Relaxed structures from a DFT study of CH2C(CH2)NCHC adsorbed on Si-terminated NiSi2(111)

They can include metastable forms and reference structures, such as a clean host or a free molecule. Learned potentials proposed many of the starting structures, and made any amorphous part.

A slab (C5H5NNi36Si72), relaxed in rev-vdW-DF2 with the first 54 atoms held:
119
Lattice="11.5344 0 0 -5.7672 9.9891 0 0 0 27.5" pbc="T T F"
Si 0 2.22 6
Si 3.845 2.22 6
Si 7.69 2.22 6
Si -1.922 5.55 6
Si 1.922 5.55 6
Si 5.767 5.55 6
Si -3.845 8.879 6
Si 0 8.879 6
Si 3.845 8.879 6
Ni 1.922 1.11 6.785
Ni 5.767 1.11 6.785
Ni 9.612 1.11 6.785
Ni 0 4.44 6.785
Ni 3.845 4.44 6.785
Ni 7.69 4.44 6.785
Ni -1.922 7.769 6.785
Ni 1.922 7.769 6.785
Ni 5.767 7.769 6.785
Si 0 0 7.57
Si 3.845 0 7.57
Si 7.69 0 7.57
Si -1.922 3.33 7.57
Si 1.922 3.33 7.57
Si 5.767 3.33 7.57
Si -3.845 6.659 7.57
Si 0 6.659 7.57
Si 3.845 6.659 7.57
Si 1.922 1.11 9.139
Si 5.767 1.11 9.139
Si 9.612 1.11 9.139
Si 0 4.44 9.139
Si 3.845 4.44 9.139
Si 7.69 4.44 9.139
Si -1.922 7.769 9.139
Si 1.922 7.769 9.139
Si 5.767 7.769 9.139
Ni 0 0 9.924
Ni 3.845 0 9.924
Ni 7.69 0 9.924
Ni -1.922 3.33 9.924
Ni 1.922 3.33 9.924
Ni 5.767 3.33 9.924
Ni -3.845 6.659 9.924
Ni 0 6.659 9.924
Ni 3.845 6.659 9.924
Si 0 2.22 10.709
Si 3.845 2.22 10.709
Si 7.69 2.22 10.709
Si -1.922 5.55 10.709
Si 1.922 5.55 10.709
Si 5.767 5.55 10.709
Si -3.845 8.879 10.709
Si 0 8.879 10.709
Si 3.845 8.879 10.709
Si -1.89 3.316 12.283
Si 1.961 3.3 12.281
Si 5.794 3.298 12.271
Si -3.814 6.644 12.277
Si 0.032 6.641 12.277
Si 3.871 6.628 12.278
Si -5.735 9.976 12.278
Si -1.894 9.987 12.269
Si 1.953 9.972 12.277
Ni 5.799 5.509 13.04
Ni 0.021 8.874 13.038
Ni 0.039 2.2 13.06
Ni 3.884 2.2 13.115
Ni 7.718 2.196 13.05
Ni -1.89 5.541 13.051
Ni 1.951 5.512 13.06
Ni -3.805 8.877 13.05
Ni 3.878 8.851 13.057
Si 9.65 1.087 13.848
Si 7.722 4.411 13.842
Si 1.94 7.744 13.803
Si 5.815 7.735 13.782
Si -1.888 7.768 13.848
Si 1.952 1.092 13.9
Si 5.817 1.085 13.913
Si 0.031 4.413 13.867
Si 3.88 4.426 13.9
Si 7.751 2.191 15.43
Si 5.838 5.476 15.437
Si -1.873 5.594 15.417
Si 3.899 8.826 15.445
Si -3.789 8.853 15.446
Si 0.032 8.854 15.424
Si 0.052 2.202 15.454
Si 3.915 2.181 15.513
Si 1.962 5.494 15.467
Ni 5.849 7.69 16.032
Ni 9.67 1.05 16.128
Ni 7.779 4.403 16.143
Ni 1.934 7.718 16.068
Ni 1.953 1.076 16.224
Ni 0.02 4.41 16.185
Ni 3.902 4.416 16.219
Ni -1.873 7.778 16.167
Ni 5.879 1.06 16.253
Si 1.958 3.314 16.942
Si 5.855 3.316 16.945
Si -3.804 6.626 16.894
Si 0.044 6.642 16.897
Si 3.898 6.723 16.926
Si -1.861 9.968 16.919
Si -1.87 3.391 16.983
Si 2.037 9.83 17.006
Si 5.784 9.856 16.955
C 9.448 1.869 17.925
N 2.948 9.738 18.74
C 3.777 7.423 18.801
C 3.994 8.876 18.869
C 5.366 9.402 18.886
C 9.022 1.147 18.962
H 2.779 7.135 19.154
H 6.115 8.667 19.204
H 11.252 0.366 19.415
H 4.557 6.883 19.355
H 8.853 1.51 19.983

A slab (C5H5NNi36Si72), relaxed in rev-vdW-DF2 with the first 54 atoms held:
119
Lattice="11.5344 0 0 -5.7672 9.9891 0 0 0 27.5" pbc="T T F"
Si 0 2.22 6
Si 3.845 2.22 6
Si 7.69 2.22 6
Si -1.922 5.55 6
Si 1.922 5.55 6
Si 5.767 5.55 6
Si -3.845 8.879 6
Si 0 8.879 6
Si 3.845 8.879 6
Ni 1.922 1.11 6.785
Ni 5.767 1.11 6.785
Ni 9.612 1.11 6.785
Ni 0 4.44 6.785
Ni 3.845 4.44 6.785
Ni 7.69 4.44 6.785
Ni -1.922 7.769 6.785
Ni 1.922 7.769 6.785
Ni 5.767 7.769 6.785
Si 0 0 7.57
Si 3.845 0 7.57
Si 7.69 0 7.57
Si -1.922 3.33 7.57
Si 1.922 3.33 7.57
Si 5.767 3.33 7.57
Si -3.845 6.659 7.57
Si 0 6.659 7.57
Si 3.845 6.659 7.57
Si 1.922 1.11 9.139
Si 5.767 1.11 9.139
Si 9.612 1.11 9.139
Si 0 4.44 9.139
Si 3.845 4.44 9.139
Si 7.69 4.44 9.139
Si -1.922 7.769 9.139
Si 1.922 7.769 9.139
Si 5.767 7.769 9.139
Ni 0 0 9.924
Ni 3.845 0 9.924
Ni 7.69 0 9.924
Ni -1.922 3.33 9.924
Ni 1.922 3.33 9.924
Ni 5.767 3.33 9.924
Ni -3.845 6.659 9.924
Ni 0 6.659 9.924
Ni 3.845 6.659 9.924
Si 0 2.22 10.709
Si 3.845 2.22 10.709
Si 7.69 2.22 10.709
Si -1.922 5.55 10.709
Si 1.922 5.55 10.709
Si 5.767 5.55 10.709
Si -3.845 8.879 10.709
Si 0 8.879 10.709
Si 3.845 8.879 10.709
Si 3.868 0.002 12.266
Si -1.909 3.324 12.274
Si 1.956 3.317 12.27
Si 5.792 3.306 12.276
Si -3.813 6.648 12.279
Si 0.022 6.64 12.279
Si 3.89 6.622 12.286
Si -5.741 9.97 12.277
Si 1.945 9.96 12.278
Ni 0.028 2.214 13.023
Ni -3.802 8.885 13.043
Ni 0.01 8.861 13.041
Ni 3.86 2.214 13.096
Ni 7.712 2.187 13.051
Ni -1.903 5.54 13.069
Ni 1.957 5.531 13.06
Ni 5.822 5.506 13.081
Ni 3.873 8.842 13.06
Si 9.643 1.077 13.795
Si 1.949 7.754 13.836
Si 5.82 7.753 13.801
Si 1.936 1.092 13.89
Si 5.789 1.091 13.86
Si 0.033 4.432 13.852
Si 3.88 4.434 13.906
Si 7.745 4.382 13.909
Si -1.915 7.76 13.874
Si 0.023 2.227 15.348
Si 7.739 2.155 15.445
Si 0.011 8.84 15.399
Si 3.841 2.208 15.486
Si 5.894 5.398 15.488
Si 1.964 5.504 15.465
Si -1.872 5.559 15.455
Si 3.973 8.769 15.501
Si -3.828 8.857 15.473
Ni 9.652 0.977 16.038
Ni 5.886 7.586 16.021
Ni 1.937 7.718 16.103
Ni 1.888 1.114 16.223
Ni 5.764 1.086 16.158
Ni 0.031 4.398 16.16
Ni 3.898 4.43 16.225
Ni -1.868 7.766 16.174
Ni 7.849 4.3 16.255
Si 1.89 9.892 16.79
Si 1.952 3.339 16.945
Si -3.773 6.577 16.92
Si 0.039 6.621 16.896
Si -1.929 9.965 16.897
Si -1.755 3.197 17.044
Si 5.832 3.294 16.956
Si 3.919 6.716 16.971
Si 0.006 0.474 17.366
C 10.13 1.603 18.009
H 6.44 8.382 18.761
C 5.724 9.208 18.845
C 9.255 0.997 18.949
C 3.982 7.327 18.872
C 4.317 8.764 18.995
N 3.355 9.653 19.201
H 4.751 6.688 19.332
H 2.991 7.11 19.295
H 8.522 1.619 19.483
H -5.515 9.874 19.677

A slab (C5H5NNi36Si72), relaxed in rev-vdW-DF2 with the first 54 atoms held:
119
Lattice="11.5344 0 0 -5.7672 9.9891 0 0 0 27.5" pbc="T T F"
Si 0 2.22 6
Si 3.845 2.22 6
Si 7.69 2.22 6
Si -1.922 5.55 6
Si 1.922 5.55 6
Si 5.767 5.55 6
Si -3.845 8.879 6
Si 0 8.879 6
Si 3.845 8.879 6
Ni 1.922 1.11 6.785
Ni 5.767 1.11 6.785
Ni 9.612 1.11 6.785
Ni 0 4.44 6.785
Ni 3.845 4.44 6.785
Ni 7.69 4.44 6.785
Ni -1.922 7.769 6.785
Ni 1.922 7.769 6.785
Ni 5.767 7.769 6.785
Si 0 0 7.57
Si 3.845 0 7.57
Si 7.69 0 7.57
Si -1.922 3.33 7.57
Si 1.922 3.33 7.57
Si 5.767 3.33 7.57
Si -3.845 6.659 7.57
Si 0 6.659 7.57
Si 3.845 6.659 7.57
Si 1.922 1.11 9.139
Si 5.767 1.11 9.139
Si 9.612 1.11 9.139
Si 0 4.44 9.139
Si 3.845 4.44 9.139
Si 7.69 4.44 9.139
Si -1.922 7.769 9.139
Si 1.922 7.769 9.139
Si 5.767 7.769 9.139
Ni 0 0 9.924
Ni 3.845 0 9.924
Ni 7.69 0 9.924
Ni -1.922 3.33 9.924
Ni 1.922 3.33 9.924
Ni 5.767 3.33 9.924
Ni -3.845 6.659 9.924
Ni 0 6.659 9.924
Ni 3.845 6.659 9.924
Si 0 2.22 10.709
Si 3.845 2.22 10.709
Si 7.69 2.22 10.709
Si -1.922 5.55 10.709
Si 1.922 5.55 10.709
Si 5.767 5.55 10.709
Si -3.845 8.879 10.709
Si 0 8.879 10.709
Si 3.845 8.879 10.709
Si -1.896 3.3 12.272
Si 1.966 3.315 12.279
Si 5.797 3.33 12.275
Si -3.831 6.634 12.266
Si 0.038 6.654 12.277
Si 3.879 6.672 12.283
Si 5.778 9.943 12.284
Si -1.896 9.966 12.28
Si 1.943 9.974 12.278
Ni 0.029 2.17 13.027
Ni 3.899 2.21 13.047
Ni -1.905 5.53 13.027
Ni 1.981 5.552 13.031
Ni 7.715 2.21 13.052
Ni 5.787 5.547 13.095
Ni -3.821 8.826 13.056
Ni 0.027 8.864 13.063
Ni 3.844 8.88 13.13
Si 0.048 4.416 13.725
Si 1.964 1.072 13.754
Si 5.815 1.086 13.871
Si 9.63 1.116 13.908
Si 3.872 4.425 13.886
Si 7.71 4.428 13.86
Si -1.887 7.739 13.871
Si 1.929 7.748 13.942
Si 5.775 7.769 13.918
Si 0.07 2.117 15.413
Si 3.95 2.174 15.428
Si 7.717 2.208 15.441
Si -1.87 5.516 15.357
Si 1.992 5.553 15.428
Si 5.799 5.562 15.49
Si -3.789 8.785 15.463
Si 0.033 8.861 15.467
Si 3.832 8.889 15.565
Ni 0.126 4.349 15.943
Ni 2.052 1.011 15.989
Ni 5.838 1.088 16.183
Ni 9.654 1.174 16.231
Ni 3.886 4.398 16.207
Ni 7.742 4.453 16.169
Ni -1.856 7.667 16.193
Ni 5.759 7.797 16.237
Ni 1.887 7.705 16.289
Si 1.942 3.193 16.793
Si 5.823 3.309 16.906
Si -3.83 6.667 16.948
Si -1.871 9.936 16.903
Si 0.121 0.089 17.019
Si -1.83 3.498 16.984
Si 3.857 6.625 16.958
Si 1.971 9.98 16.973
Si -0.113 6.393 17.116
C -0.453 4.621 17.853
N 1.154 2.924 18.475
C 0.147 3.736 18.797
C 0.364 0.616 18.924
C 1.402 1.67 19.149
H 10.896 0.954 19.235
H -5.149 9.694 19.488
C 2.602 1.461 19.715
H 3.346 2.257 19.769
H -0.269 3.626 19.81
H 2.854 0.493 20.145
